Relaxed structures from a DFT study of interstitial O in amorphous In-Ga-Zn oxide (In:Ga:Zn = 10:1:1)

They can include metastable forms and reference structures, such as a clean host or a free molecule. Learned potentials proposed many of the starting structures, and made any amorphous part.

A periodic cell (Ga6In60O106Zn6, charge -2), relaxed in HSE06:
178
Lattice="13.3122 0 0 0 13.3122 0 0 0 13.3122" pbc="T T T"
Zn 7.212 5.792 0.127
In 12.058 8.847 0.255
In 2.213 2.759 0.421
O 2.946 0.727 0.565
O 9.988 8.164 0.715
Zn 4.731 10.858 0.743
O 6.42 4.059 0.833
In 10.012 3.685 0.872
O 9.095 5.588 0.914
O 5.784 9.225 0.893
O 1.203 11.719 0.877
O 3.618 4.182 1.006
In 7.982 8.805 1.003
In 7.475 12.43 0.968
O 6.281 0.875 1.113
In 2.68 6.149 1.069
O 3.35 8.125 1.081
O 11.018 1.76 1.15
Zn 12.951 1.996 1.284
In 12.434 12.248 1.27
Ga 7.305 2.478 1.357
In 1.927 9.734 1.432
O 11.823 4.712 1.556
O 11.976 10.345 1.795
O 8.153 10.648 1.765
O 12.43 7.541 1.889
In 10.674 6.563 1.998
O 3.491 11.043 2.148
O 0.287 0.378 2.262
O 1.216 2.868 2.287
O 7.113 7.409 2.368
In 2.288 12.867 2.432
O 8.848 2.844 2.513
In 5.043 8.012 2.473
In 5.297 4.39 2.669
O 1.397 5.856 2.698
O 8.242 13.181 2.844
O 4.174 6.184 2.855
O 6.324 2.582 3.034
In 9.963 1.108 3.058
O 11.194 12.733 3.069
In 13.134 4.197 3.224
O 5.919 11.88 3.193
O 3.684 0.725 3.449
O 1.406 9.177 3.366
In 5.776 0.626 3.458
In 0.239 7.508 3.603
Ga 7.849 6.45 3.725
O 9.674 6.369 3.771
In 11.416 10.538 3.774
In 7.923 11.267 3.755
O 11.847 2.477 3.948
Ga 2.715 5.421 4.027
O 3.848 3.957 4.084
O 6.896 4.941 4.091
In 2.515 2.417 4.185
In 4.351 10.949 4.194
In 12.775 0.435 4.282
O 4.613 8.913 4.256
O 9.55 10.015 4.39
O 2.348 11.682 4.446
O 12.478 5.862 4.474
In 7.769 2.919 4.658
O 1.302 4.115 4.765
O 1.336 0.92 4.883
O 12.387 8.913 4.855
O 12.79 11.662 4.957
O 9.362 1.381 5.088
O 2.245 6.713 5.236
In 0.994 10.184 5.204
O 6.504 1.162 5.315
O 7.466 7.224 5.369
O 7.11 10.327 5.398
In 10.654 5.651 5.503
O 9.467 3.982 5.854
In 3.888 7.958 5.943
In 8.606 8.852 5.87
In 2.829 13.182 5.887
In 11.132 2.531 6.01
O 3.478 1.815 6.186
In 0.622 5.471 6.247
O 4.533 11.781 6.161
O 12.182 0.739 6.28
In 6.603 5.628 6.375
O 6.879 3.606 6.517
O 2.483 9.403 6.531
O 10.142 7.371 6.638
O 4.711 6.241 6.692
In 8.868 0.248 6.799
O 12.033 4.43 6.793
In 11.913 8.596 6.943
In 5.471 2.077 6.96
O 0.215 7.341 7.079
O 10.247 11.938 7.073
In 12.33 12.101 7.07
O 0.035 10.212 7.233
In 6.453 10.561 7.345
Zn 2.47 2.794 7.551
O 4.931 9.106 7.594
O 2.12 12.424 7.736
O 10.094 1.816 7.777
O 1.605 4.5 7.758
In 3.561 10.89 7.832
O 7.467 1.394 7.878
Zn 3.464 5.295 7.903
O 8.153 9.309 7.857
O 7.706 12.146 7.935
In 8.521 3.3 7.979
O 4.327 3.576 8.123
O 7.868 5.5 8.138
In 1.411 8.57 8.229
In 9.648 6.499 8.624
In 9.485 10.77 8.65
O 11.115 9.452 8.693
O 5.037 1.049 8.785
Ga 6.535 0.001 8.915
In 12.28 4.562 8.935
O 2.81 6.885 8.869
O 11.684 6.593 8.986
O 5.338 11.581 9.01
O 12.633 12.845 9.086
O 10.117 4.396 9.236
O 2.213 1.902 9.271
In 11.197 1.106 9.376
O 2.857 9.729 9.421
O 12.631 2.583 9.48
In 4.438 8.14 9.485
In 1.418 13.246 9.489
O 6.286 7.197 9.749
In 4.201 2.542 10.018
O 7.811 3.263 10.021
In 6.812 5.214 10.04
O 10.227 12.435 10.139
O 0.586 8.169 10.18
In 11.729 8.202 10.349
O 9.456 7.634 10.369
O 8.325 10.519 10.456
O 7.254 0.067 10.64
O 4.953 4.58 10.574
O 0.317 4.848 10.599
In 7.555 8.613 10.605
In 1.727 6.396 10.749
O 10.059 1.914 10.944
In 0.93 2.727 10.85
Ga 9.509 3.789 10.921
O 0.964 11.407 10.896
O 5.547 9.35 11.05
In 4.845 11.314 11.041
In 12.157 11.688 10.97
Ga 8.602 12.202 11.075
O 3.725 13.066 11.268
O 0.892 0.686 11.371
Zn 7.408 1.911 11.382
O 3.216 7.776 11.357
In 1.805 9.51 11.39
O 8.265 5.221 11.595
O 2.901 3.122 11.749
O 11.65 9.818 11.682
O 5.508 2.232 11.845
O 11.754 6.977 12.236
O 10.746 4.324 12.259
In 9.645 6.687 12.333
In 1.995 12.568 12.436
O 3.344 10.59 12.486
In 4.816 4.212 12.583
O 7.688 7.763 12.56
In 10.249 0.908 12.72
In 12.742 5.066 12.71
In 4.785 8.159 12.662
O 11.837 12.846 12.707
O 1.411 5.849 12.798
O 8.916 12.626 12.82
In 4.834 0.602 12.889
O 5.822 11.989 12.927
O 0.231 3.034 12.972
O 8.485 2.294 13.139
O 5.278 6.234 13.171
O 0.807 9.044 13.171

A periodic cell (Ga6In60O105Zn6), relaxed in r2SCAN:
177
Lattice="13.3122 0 0 0 13.3122 0 0 0 13.3122" pbc="T T T"
In 12.059 8.825 0.223
In 2.238 2.749 0.407
Zn 7.143 5.943 0.491
O 2.976 0.707 0.587
O 9.979 8.161 0.685
In 10.02 3.675 0.811
Zn 4.788 10.894 0.827
O 6.454 4.068 0.921
O 9.091 5.575 0.856
In 7.996 8.843 0.936
O 5.814 9.239 0.923
O 1.215 11.711 0.865
In 7.494 12.477 0.94
O 3.675 4.123 1.049
O 6.28 0.909 1.135
O 11.04 1.743 1.122
In 2.741 6.115 1.078
O 3.367 8.119 1.098
In 12.439 12.228 1.231
Zn 12.981 1.958 1.266
Ga 7.33 2.47 1.369
In 1.932 9.726 1.408
O 11.826 4.697 1.534
O 8.236 10.69 1.685
O 12.449 7.505 1.843
O 12.03 10.311 1.77
In 10.673 6.552 1.966
O 7.121 7.279 2.244
O 3.494 11.034 2.166
O 0.283 0.359 2.259
O 1.262 2.835 2.294
In 2.308 12.867 2.446
O 8.863 2.876 2.492
In 5.043 7.988 2.477
In 5.29 4.322 2.725
O 1.434 5.817 2.708
O 4.199 6.147 2.91
O 8.203 13.218 2.875
In 9.997 1.109 2.967
O 11.165 12.686 3.037
O 6.37 2.52 3.172
In 13.152 4.178 3.192
O 5.949 11.82 3.161
O 1.465 9.143 3.363
In 5.908 0.547 3.569
O 3.769 0.64 3.585
In 0.261 7.494 3.555
O 9.666 6.342 3.747
Ga 7.848 6.476 3.724
In 11.413 10.501 3.733
In 7.983 11.224 3.682
O 11.855 2.453 3.911
Ga 2.745 5.388 4.057
In 2.504 2.387 4.154
O 3.889 3.91 4.189
O 6.914 4.947 4.155
In 4.356 10.923 4.189
In 12.746 0.407 4.274
O 4.706 8.895 4.281
O 9.542 9.885 4.28
O 12.496 5.857 4.435
O 2.348 11.635 4.459
In 7.886 2.988 4.622
O 1.319 0.881 4.85
O 1.31 4.078 4.775
O 12.397 8.895 4.822
O 9.413 1.419 4.989
O 12.763 11.651 4.955
In 0.982 10.149 5.193
O 2.283 6.665 5.282
O 7.415 7.293 5.327
O 7.202 10.455 5.416
In 10.681 5.694 5.477
O 6.71 1.009 5.566
O 9.463 4.013 5.829
In 3.924 7.935 5.949
In 8.601 8.888 5.893
In 2.83 13.154 5.85
In 11.117 2.522 5.968
O 3.396 1.813 6.215
In 0.61 5.47 6.199
O 4.576 11.75 6.183
O 12.116 0.735 6.314
In 6.615 5.628 6.346
In 8.732 0.152 6.509
O 2.476 9.356 6.522
O 6.924 3.523 6.567
O 10.122 7.4 6.628
O 11.998 4.403 6.725
O 4.722 6.206 6.727
In 5.341 2.188 6.847
In 11.905 8.608 6.92
O 0.196 7.329 7.032
O 10.141 11.877 6.959
In 12.266 12.053 7.043
O 0.041 10.2 7.228
In 6.406 10.662 7.296
Zn 2.346 2.804 7.57
O 4.946 9.124 7.589
O 9.751 1.676 7.704
O 2.128 12.416 7.711
O 1.419 4.479 7.838
In 3.499 10.831 7.804
In 8.65 3.487 7.898
Zn 3.399 5.305 7.898
O 8.09 9.41 7.873
O 7.571 12.425 7.895
O 4.215 3.6 8.087
O 7.919 5.563 8.065
In 1.393 8.518 8.228
In 9.706 6.518 8.627
O 5.437 1.323 8.742
O 11.118 9.469 8.685
In 9.495 10.789 8.662
In 12.433 4.554 8.855
O 2.79 6.859 8.853
O 11.74 6.587 8.965
O 12.592 12.816 9.041
O 10.214 4.365 9.142
O 5.271 11.59 9.058
Ga 6.342 13.138 9.094
In 11.11 1.08 9.243
O 2.263 1.86 9.269
O 12.608 2.518 9.401
O 2.863 9.693 9.429
In 4.448 8.103 9.47
In 1.388 13.214 9.462
O 6.306 7.174 9.694
O 7.78 3.207 9.822
In 4.222 2.602 10.019
In 6.839 5.19 9.994
O 10.196 12.425 10.087
O 0.595 8.124 10.188
O 9.475 7.686 10.347
In 11.747 8.191 10.349
O 8.247 10.564 10.42
O 4.957 4.621 10.576
O 0.335 4.796 10.616
In 7.551 8.614 10.552
O 7.229 0.073 10.69
O 9.977 1.881 10.847
In 0.916 2.688 10.842
Ga 9.598 3.775 10.831
In 1.756 6.348 10.778
O 0.989 11.397 10.86
In 12.167 11.683 10.932
O 5.552 9.323 11.042
In 4.807 11.254 11.116
Ga 8.603 12.211 11.088
O 3.769 13.078 11.243
Zn 7.463 1.962 11.321
O 0.883 0.66 11.355
O 8.407 5.161 11.403
O 3.244 7.74 11.353
In 1.806 9.485 11.378
O 2.922 3.12 11.739
O 11.641 9.824 11.666
O 5.561 2.267 11.826
O 10.823 4.206 12.214
O 11.734 6.945 12.222
In 9.599 6.669 12.296
In 2.013 12.565 12.429
O 7.636 7.716 12.533
O 3.338 10.561 12.531
In 4.878 4.222 12.607
In 10.29 0.933 12.655
In 12.753 5.046 12.721
In 4.793 8.166 12.678
O 11.862 12.855 12.661
O 1.444 5.795 12.823
O 8.965 12.636 12.816
In 4.866 0.629 12.878
O 5.83 11.988 12.946
O 0.245 2.991 12.979
O 8.49 2.283 13.121
O 0.816 8.999 13.149
O 5.232 6.236 13.286
